Relaxed surfaces of CsCoAlF6 (Imma)

Miller indices refer to the conventional cell with roughly a = 7.2 Å, b = 7.4 Å, c = 10.3 Å. A slab's termination, or an adsorbate's site, needn't be the most stable one. Unless it was free, the lattice is the bulk crystal's, which may come from another functional.

A (011) slab (4 Al, 4 Co, 4 Cs and 24 F atoms), relaxed in r2SCAN with the first 15 atoms held:
36
Lattice="7.0934 0 0 3.5467 6.2125 0 0 0 28.3971" pbc="T T F"
Al 1.773 2.918 12.141
Al 5.32 2.918 12.141
Co 7.093 6.024 12.141
F 2.033 1.169 12.45
F 5.061 1.169 12.45
F 3.547 3.266 12.393
F 5.579 3.172 13.899
F 8.608 3.172 13.899
F 7.093 5.613 14.09
Cs 3.547 5.912 14.307
Co 7.093 3.89 15.091
Cs 3.547 1.868 15.875
F 7.093 2.168 16.092
F 5.579 4.608 16.283
F 8.608 4.608 16.283
F 3.547 3.26 8.046
Co 3.547 2.039 9.382
Cs 3.547 5.816 9.822
F 3.547 0.285 10.142
F 1.98 2.666 10.384
F 5.114 2.666 10.384
F 5.564 4.68 11.848
F 8.623 4.68 11.848
F 7.093 2.573 11.928
F 1.449 0.402 17.718
F 5.644 0.402 17.718
F 3.547 4.432 17.813
Co 7.093 1.735 17.961
Al 5.317 4.84 18.089
Al 8.869 4.84 18.089
F 7.093 5.255 18.157
F 5.641 3.063 18.379
F 8.546 3.063 18.379
F 5.151 5.18 19.774
F 9.036 5.18 19.774
Cs 3.547 1.332 20.088

A (101) slab (8 Al, 8 Co, 8 Cs and 48 F atoms), relaxed in r2SCAN with the first 28 atoms held:
72
Lattice="7.1536 0 0 -0.2583 12.536 0 0 0 27.9773" pbc="T T F"
Co 3.517 2.079 12.291
Co 1.664 5.213 12.291
Al 5.241 5.213 12.291
Co 6.965 8.347 12.291
Al 1.535 11.481 12.291
Co 5.112 11.481 12.291
F 2.021 3.31 12.757
F 4.891 3.525 12.791
F 3.593 5.721 12.791
F 5.469 9.578 12.757
F 1.185 9.793 12.791
F -0.113 11.989 12.791
F 5.817 5.554 13.989
F 2.111 11.822 13.989
F 3.644 1.521 14.267
F 1.236 5.594 14.267
F -0.062 7.789 14.267
F 4.683 11.862 14.267
Cs 7.031 2.043 14.511
Cs 3.326 8.311 14.511
Al 6.999 6.253 15.19
Al 3.293 12.521 15.19
Cs 3.519 4.195 15.87
Cs -0.187 10.463 15.87
F 2.161 0.644 16.114
F 6.907 4.717 16.114
F 5.609 6.912 16.114
F 3.201 10.985 16.114
F 2.914 4.788 8.058
F 5.657 9.756 8.265
F 0.033 11.952 8.443
F 1.195 9.611 8.577
F 4.993 3.414 8.654
Cs 3.206 12.061 8.65
Cs 0.219 6.519 8.828
Al 6.925 10.423 9.285
Al 3.591 4.061 9.44
Cs -0.014 1.888 10.089
F 3.197 2.521 10.182
Cs 3.622 8.501 10.233
F 5.59 11.22 10.335
F 2.194 4.797 10.367
F 6.75 8.938 10.388
F 4.655 4.967 10.555
F 0.983 11.129 10.616
F 2.155 0.644 11.832
F 6.877 4.695 11.785
F 5.598 6.895 11.807
F 1.302 7.099 11.755
F 3.196 10.987 11.805
F 5.006 0.882 11.86
F 4.794 0.727 16.343
F 1.04 6.888 16.379
F 1.9 8.997 17.287
F 3.287 6.805 17.489
F 4.699 9.166 17.843
F 1.224 2.819 17.872
F 6.857 0.487 18.013
F 5.665 2.634 17.958
Co 1.669 0.925 18.109
Al 5.146 0.949 18.054
Co -0.072 4.285 18.101
Co 5.181 7.275 18.077
Al 1.636 7.36 18.116
Co 3.159 10.312 18.081
F 5.569 5.397 18.522
F -0.087 7.807 18.472
F 1.764 11.617 18.533
F 3.558 1.498 18.555
F 1.277 5.634 18.583
F 4.507 11.867 18.591
F 2.368 8.022 19.52

A (211) slab (8 Al, 8 Co, 8 Cs and 48 F atoms), relaxed in r2SCAN with the first 29 atoms held:
72
Lattice="7.1536 0 0 -3.3784 11.9568 0 0 0 28.2769" pbc="T T F"
F 2.119 4.287 12.196
F -0.168 2.597 12.364
F 4.115 2.769 12.498
Cs -1.597 8.338 12.476
F 5.363 0.301 12.816
Co 0.189 4.488 12.88
Al 3.766 4.488 12.88
F 2.169 8.675 12.943
Al 2.077 10.466 12.88
Cs 1.975 0.638 13.284
F 3.416 6.207 13.261
F 0.546 6.379 13.395
F 5.413 4.689 13.563
F 3.467 10.595 14.007
F 0.895 10.495 14.27
Co 2.042 7.229 14.399
F 3.189 3.963 14.529
F 0.617 3.862 14.792
F -1.329 9.768 15.236
F 3.538 8.079 15.404
Cs 5.487 1.862 15.515
F 0.668 8.251 15.538
Al 2.007 3.991 15.919
F 1.915 5.782 15.856
Al 0.318 9.969 15.919
Co 3.895 9.969 15.919
F 2.1 2.2 15.982
Cs -1.473 6.12 16.323
F -0.031 11.688 16.301
F -2.432 11.666 8.412
F -0.373 5.113 8.577
F 4.097 5.051 8.799
F 0.144 9.375 8.85
Co -1.614 8.812 9.15
F 3.731 9.354 9.076
F 2.151 11.312 9.121
Cs 1.665 2.889 9.216
Al 5.533 4.994 9.775
F -1.702 7.05 9.804
Al 3.793 11.11 9.75
F 5.604 3.198 9.944
Co 0.385 11.052 9.904
Cs 2.004 6.843 10.126
F -1.655 10.499 10.431
F 3.781 0.91 10.525
F -0.007 0.714 10.579
F -0.326 5.221 11.045
F 4.36 5.073 11.25
Co 5.489 1.772 11.354
F 3.167 10.392 11.374
F 0.654 10.321 11.751
F 1.986 10.215 16.569
F -2.878 11.798 16.628
F 3.396 4.085 17.028
F 0.747 3.962 17.259
Co 2.061 0.808 17.493
F -0.221 9.485 17.589
F 4.53 9.058 17.703
F 3.609 1.754 18.37
F 0.626 1.822 18.54
Al 0.399 3.557 18.957
Co 3.842 3.644 18.982
Cs 2.069 7.422 18.999
Al -1.558 9.629 18.979
F -1.246 11.34 18.955
F 5.856 3.111 19.193
F 0.116 5.2 19.319
F 4.112 5.427 19.322
Cs 2.217 11.704 19.266
F 1.938 3.506 19.783
F -0.466 8.769 19.934
F 4.238 9.71 20.049

A (112) slab (6 Al, 6 Co, 6 Cs and 36 F atoms, net moment 0.2 μB), relaxed in r2SCAN with the first 18 atoms held:
54
Lattice="7.1536 0 0 -0.1891 10.1638 0 0 0 28.4254" pbc="T T F"
F 5.886 8.706 12.909
F 4.96 6.357 13.083
F 1.305 8.897 13.115
F 2.09 6.161 13.178
Co 3.586 4.884 13.498
Al -0.085 9.966 13.498
F 5.082 3.608 13.817
F 5.867 0.871 13.88
F 2.212 3.411 13.912
F 1.286 1.062 14.086
F 6.976 9.232 15.133
F 3.51 1.608 15.164
Cs 3.588 8.664 15.229
Al 1.862 2.31 15.286
Co 5.439 2.31 15.286
Cs -0.053 6.121 15.342
F 0.215 3.012 15.407
F 3.713 5.553 15.439
F 3.723 5.533 8.292
Cs 6.816 5.55 8.321
F 6.527 1.093 9.169
F 2.288 3.608 9.454
F 4.943 3.794 9.73
Al 3.494 4.84 9.867
Co -0.12 9.867 10.102
F 1.444 8.817 10.197
F 2.122 6.017 10.305
F 5.593 8.574 10.311
Cs 3.805 1.208 10.528
F 4.698 6.192 10.552
F 3.39 4.246 11.632
F 6.96 6.828 11.56
Cs 0.17 3.667 11.65
Co 1.781 7.448 11.651
Al 5.266 7.434 11.682
F 0.204 0.569 11.874
F 3.653 8.18 11.888
F 2.449 3.551 16.499
F 1.445 1.225 16.677
F 5.075 3.817 16.693
F 5.834 1.116 16.869
Co -0.141 9.979 16.998
Al 3.641 4.797 17.073
F 2.198 5.907 17.339
F 1.348 8.829 17.498
F 4.855 6.198 17.638
F 5.763 8.761 18.099
Cs 0.196 3.439 18.583
Co 1.772 7.323 18.597
F 3.524 4.298 18.721
F -0.087 6.669 18.706
Al 5.324 7.3 18.937
F 3.585 7.803 19.069
F 5.474 7.071 20.578
